Relaxed surfaces of Sr3SiO5 (P4/ncc)

Miller indices refer to the conventional cell with roughly a = 7.0 Å, c = 10.8 Å. A slab's termination, or an adsorbate's site, needn't be the most stable one. Unless it was free, the lattice is the bulk crystal's, which may come from another functional.

A (100) slab (40 O, 8 Si and 24 Sr atoms), relaxed in r2SCAN with the first 28 atoms held:
72
Lattice="6.9566 0 0 0 10.7876 0 0 0 28.4597" pbc="T T F"
O 1.106 0.993 11.81
O 5.851 6.387 11.81
Si 0 0 12.491
Sr 3.478 0.095 12.491
O 3.478 3.019 12.491
Si 0 5.394 12.491
Sr 3.478 5.489 12.491
O 3.478 8.412 12.491
O 5.851 0.993 13.171
O 1.106 6.387 13.171
O 6.276 4.401 13.597
O 0.68 9.794 13.597
Sr 1.312 2.697 13.803
Sr 5.644 8.091 13.803
Sr 4.791 2.697 14.657
Sr 2.166 8.091 14.657
O 2.798 0.993 14.863
O 4.159 6.387 14.863
O 2.372 4.401 15.289
O 4.584 9.794 15.289
Si 3.478 0 15.969
O 0 2.375 15.969
Sr 0 5.299 15.969
Si 3.478 5.394 15.969
O 0 7.769 15.969
Sr 0 10.693 15.969
O 4.584 4.401 16.649
O 2.372 9.794 16.649
Sr 4.755 2.345 7.821
Sr 2.202 7.739 7.821
O 2.075 5.212 8.096
O 4.882 10.606 8.096
O 2.437 0.96 8.21
O 4.52 6.353 8.21
Si 3.534 0.043 8.99
O 6.68 2.435 9.049
Si 3.422 5.436 8.99
O 0.277 7.829 9.049
Sr 6.769 5.375 9.083
Sr 0.188 10.769 9.083
O 4.118 4.038 9.472
O 2.839 9.431 9.472
Sr 2.044 2.697 10.197
Sr 4.912 8.091 10.197
O 3.999 0.981 10.256
O 2.957 6.375 10.256
Sr 5.523 2.698 11.218
Sr 1.434 8.092 11.218
O 0.629 4.415 11.345
O 6.328 9.809 11.345
O 4.107 0.978 17.115
O 2.85 6.372 17.115
Sr 2.045 2.695 17.242
Sr 4.912 8.089 17.242
O 0.521 4.413 18.204
O 6.436 9.807 18.204
Sr 5.523 2.697 18.263
Sr 1.434 8.091 18.263
O 0.639 1.356 18.987
O 6.317 6.75 18.987
Sr 3.291 0.019 19.377
O 3.202 2.958 19.411
Sr 3.666 5.413 19.377
O 3.755 8.352 19.411
Si 0.056 5.351 19.469
Si 6.901 10.745 19.469
O 5.915 4.434 20.25
O 1.041 9.828 20.25
O 5.553 0.182 20.364
O 1.404 5.575 20.364
Sr 1.276 3.049 20.639
Sr 5.68 8.443 20.639

A (111) slab (60 O, 12 Si and 36 Sr atoms), relaxed in r2SCAN:
108
Lattice="9.8382 0 0 4.9191 11.8562 0 0 0 28.9061" pbc="T T F"
O 9.912 1.216 7.645
Si 9.797 2.704 8.057
Sr 7.481 8.614 8.297
O 8.433 3.438 8.372
O 11.102 3.519 8.436
Sr 9.915 11.324 8.402
O 5.376 7.323 8.455
O 7.47 10.886 8.751
Sr 6.668 5.128 9.001
Sr 3.081 5.19 9.07
O 9.867 9.049 9.14
Sr 4.75 11.164 9.127
O 12.147 11.611 9.136
O 4.887 3.465 9.347
O 8.617 6.722 9.512
Sr 2.634 1.875 10.04
O 11.212 6.763 9.999
Si 9.864 7.662 10.019
Si 5.016 7.768 9.994
Sr 7.027 1.94 10.054
O 3.95 8.97 10.208
Sr 9.786 4.576 10.517
O 4.662 0.478 10.637
O 6.407 8.39 10.648
O 4.567 6.39 10.76
Sr 11.764 10.056 11.008
O 2.416 4.08 11.144
O 9.412 2.144 11.178
O 7.301 4.495 11.214
Sr 7.975 10.276 11.193
O 1.185 0.037 11.346
O 9.603 8.187 11.563
Sr 4.895 4.09 11.739
Si 9.776 0.81 12.064
O 13.458 11.604 12.105
Si 4.9 0.799 12.232
Sr 12.252 6.632 12.287
Sr 7.463 6.764 12.252
O 6.12 1.853 12.458
Sr 4.946 9.446 12.708
O 3.579 1.551 12.841
O 9.927 5.301 12.867
O 10.114 11.218 12.929
O 12.327 8.935 13.226
Sr 8.014 3.21 13.322
Sr 1.826 3.294 13.404
O 7.355 9.563 13.494
O 10.104 1.305 13.603
O 5.243 7.146 13.682
O 3.661 4.954 13.939
Sr 9.826 8.973 13.899
O 6.22 4.682 14.257
Sr 12.33 11.527 14.342
Si 9.762 5.726 14.436
Si 4.995 5.741 14.47
O 8.537 6.785 14.649
Sr 7.346 11.797 14.564
Sr 4.931 2.494 15.007
O 11.096 6.513 14.967
O 9.515 4.321 15.224
O 4.654 10.162 15.303
O 7.402 1.904 15.412
Sr 12.931 8.173 15.502
Sr 6.743 8.257 15.584
O 2.43 2.532 15.681
O 4.643 0.249 15.977
O 4.83 6.166 16.039
O 11.179 9.916 16.065
Sr 9.811 2.022 16.198
O 8.637 9.614 16.448
Sr 2.506 4.835 16.619
Sr 7.294 4.703 16.654
Si 9.858 10.668 16.674
Si 4.981 10.657 16.842
O 6.218 11.72 16.801
Sr 9.862 7.377 17.167
O 5.154 3.28 17.343
O 13.573 11.43 17.56
Sr 6.783 1.191 17.713
O 7.456 6.972 17.692
O 5.346 9.323 17.729
O 12.341 7.387 17.762
Sr 2.993 1.411 17.898
O 10.19 5.078 18.146
O 8.35 3.077 18.258
O 10.095 10.989 18.269
Sr 4.971 6.891 18.389
O 10.808 2.497 18.698
Si 9.741 3.699 18.912
Si 4.893 3.805 18.888
O 3.545 4.704 18.907
Sr 7.73 9.527 18.852
Sr 12.123 9.592 18.867
O 6.14 4.745 19.394
O 9.87 8.002 19.56
Sr 0.169 0.303 19.779
O 4.89 2.418 19.766
Sr 11.677 6.277 19.836
O 7.529 11.712 19.77
Sr 8.089 6.339 19.905
O 7.287 0.581 20.156
Sr 4.842 0.143 20.504
O 9.381 4.144 20.451
O 3.655 7.948 20.471
O 6.325 8.029 20.534
Sr 7.276 2.853 20.609
Si 4.96 8.763 20.849
O 4.845 10.251 21.261

A (110) slab (60 O, 12 Si and 36 Sr atoms), relaxed in r2SCAN with the first 46 atoms held:
108
Lattice="9.8382 0 0 0 10.7876 0 0 0 29.5537" pbc="T T F"
Sr 4.919 2.697 12.016
Sr 0 8.091 12.016
Sr 7.379 0.095 12.619
O 2.46 2.375 12.619
O 7.379 3.019 12.619
Sr 2.46 5.299 12.619
Sr 7.379 5.489 12.619
O 2.46 7.769 12.619
O 7.379 8.412 12.619
Sr 2.46 10.693 12.619
Sr 0 2.697 13.223
Sr 4.919 8.091 13.223
O 5.22 0.993 13.815
O 4.618 4.401 13.815
O 9.537 6.387 13.815
O 0.301 9.794 13.815
O 8.575 0.993 14.778
O 1.263 4.401 14.778
O 6.182 6.387 14.778
O 3.656 9.794 14.778
Si 0 0 15.079
Si 4.919 0 15.079
Sr 3.063 2.697 15.079
Sr 6.775 2.697 15.079
Si 0 5.394 15.079
Si 4.919 5.394 15.079
Sr 1.856 8.091 15.079
Sr 7.982 8.091 15.079
O 1.263 0.993 15.38
O 8.575 4.401 15.38
O 3.656 6.387 15.38
O 6.182 9.794 15.38
O 4.618 0.993 16.342
O 5.22 4.401 16.342
O 0.301 6.387 16.342
O 9.537 9.794 16.342
Sr 0 2.697 16.935
Sr 4.919 8.091 16.935
Sr 2.46 0.095 17.538
O 7.379 2.375 17.538
O 2.46 3.019 17.538
Sr 7.379 5.299 17.538
Sr 2.46 5.489 17.538
O 7.379 7.769 17.538
O 2.46 8.412 17.538
Sr 7.379 10.693 17.538
Sr 7.484 0.091 7.933
O 7.126 2.392 7.863
O 2.713 3.002 7.863
Sr 2.354 5.303 7.933
Sr 7.273 5.485 7.933
O 7.632 7.785 7.863
O 2.206 8.396 7.863
Sr 2.565 10.696 7.933
Sr 4.919 2.697 8.509
Sr 0 8.091 8.509
O 0.214 0.499 8.649
O 9.624 4.895 8.649
O 4.705 5.893 8.649
O 5.133 10.289 8.649
Sr 1.802 2.629 10.13
Sr 8.036 2.765 10.13
Sr 3.117 8.023 10.13
Sr 6.721 8.159 10.13
Si 4.958 0.081 10.16
O 3.652 1.056 10.152
O 6.186 4.338 10.152
Si 4.88 5.313 10.16
Si 9.799 5.474 10.16
O 1.267 6.45 10.152
O 8.571 9.732 10.152
Si 0.039 10.707 10.16
O 6.247 1.012 10.531
O 3.591 4.381 10.531
O 8.51 6.406 10.531
O 1.328 9.775 10.531
O 9.682 1.123 11.241
O 0.156 4.271 11.241
O 5.075 6.517 11.241
O 4.763 9.664 11.241
Sr 4.919 2.697 18.123
Sr 0 8.091 18.123
O 0.238 0.854 18.652
O 9.6 4.54 18.652
O 4.681 6.248 18.652
O 5.157 9.934 18.652
O 3.686 1.107 19.905
O 6.153 4.286 19.905
O 1.233 6.501 19.905
O 8.605 9.68 19.905
Si 4.966 0.042 20.034
Sr 1.697 2.735 19.996
Sr 8.141 2.659 19.996
Si 4.872 5.352 20.034
Si 9.792 5.436 20.034
Sr 3.222 8.129 19.996
Sr 6.616 8.053 19.996
Si 0.047 10.746 20.034
O 6.189 1.147 20.218
O 3.65 4.246 20.218
O 8.569 6.541 20.218
O 1.269 9.64 20.218
O 9.763 1.077 21.173
O 0.075 4.316 21.173
O 4.994 6.471 21.173
O 4.844 9.71 21.173
Sr 4.919 2.697 21.477
Sr 0 8.091 21.477

A (112) slab (60 O, 12 Si and 36 Sr atoms), relaxed in r2SCAN with the first 44 atoms held:
108
Lattice="9.8382 0 0 0 14.6001 0 0 0 26.3038" pbc="T T F"
Sr 2.46 2.928 11.271
Sr 1.856 6.649 11.335
Sr 7.982 6.649 11.335
Sr 7.379 10.228 11.271
Sr 1.856 13.949 11.335
Sr 7.982 13.949 11.335
Sr 7.379 3.069 11.399
Sr 2.46 10.369 11.399
O 0.301 1.459 11.549
O 9.537 8.759 11.549
O 3.656 0.81 12.26
O 6.182 8.11 12.26
O 6.182 0.405 12.705
Sr 4.919 5.398 12.706
O 3.656 7.705 12.705
Sr 4.919 12.698 12.706
O 5.22 2.926 12.888
O 2.46 4.754 12.935
O 4.618 10.226 12.888
O 7.379 12.054 12.935
Si 0 1.341 13.152
Si 4.919 1.341 13.152
Si 0 8.641 13.152
Si 4.919 8.641 13.152
O 7.379 5.229 13.369
O 0.301 7.056 13.416
O 2.46 12.529 13.369
O 9.537 14.356 13.416
O 8.575 2.278 13.599
Sr 0 4.585 13.598
O 1.263 9.578 13.599
Sr 0 11.885 13.598
O 1.263 1.872 14.044
O 8.575 9.172 14.044
O 4.618 1.224 14.755
O 5.22 8.524 14.755
Sr 2.46 6.914 14.905
Sr 7.379 14.214 14.905
Sr 3.063 3.334 14.969
Sr 6.775 3.334 14.969
Sr 7.379 7.054 15.033
Sr 3.063 10.634 14.969
Sr 6.775 10.634 14.969
Sr 2.46 14.354 15.033
Sr 6.648 2.798 7.918
Sr 3.19 10.098 7.918
O 4.946 4.803 8.024
O 4.892 12.103 8.024
Sr 2.529 5.642 8.137
Sr 7.31 12.942 8.137
O 7.082 0.649 8.841
O 2.756 7.949 8.841
Sr 0.333 1.353 8.973
O 8.525 3.61 8.976
Sr 9.505 8.653 8.973
O 1.313 10.91 8.976
O 1.275 3.736 9.076
O 0.14 6.107 9.072
O 8.563 11.036 9.076
O 9.698 13.407 9.072
Si 9.765 4.538 9.525
Si 0.073 11.838 9.525
O 2.474 0.953 9.573
Si 4.983 4.546 9.631
O 7.364 8.253 9.573
Si 4.855 11.846 9.631
Sr 4.676 0.465 9.861
O 5.212 2.934 9.862
Sr 5.162 7.765 9.861
O 4.626 10.234 9.862
O 3.613 5.181 10.279
O 6.225 12.481 10.279
O 6.171 5.29 10.46
O 3.667 12.59 10.46
O 9.598 4.616 11.157
O 0.24 11.916 11.157
O 4.914 5.253 15.159
O 4.924 12.553 15.159
O 8.619 4.502 15.997
O 1.298 4.768 15.951
O 1.22 11.802 15.997
O 8.54 12.068 15.951
Sr 0.038 2.149 16.237
Sr 9.8 9.449 16.237
O 9.645 6.958 16.462
O 0.193 14.258 16.462
Si 9.835 5.349 16.738
Si 0.003 12.649 16.738
O 7.443 1.897 16.8
Si 4.933 5.381 16.808
O 2.396 9.197 16.8
Si 4.905 12.681 16.808
O 2.383 1.605 16.936
O 7.455 8.906 16.936
Sr 4.972 1.251 17.197
O 3.752 6.389 17.189
Sr 4.866 8.551 17.197
O 6.086 13.689 17.189
O 5.056 3.807 17.289
O 4.782 11.107 17.289
O 6.356 6.086 17.372
O 3.482 13.386 17.372
Sr 7.391 3.848 18.091
Sr 2.447 11.148 18.091
O 9.495 5.115 18.325
O 0.343 12.415 18.325
Sr 8.163 7.289 18.358
Sr 1.675 14.589 18.358
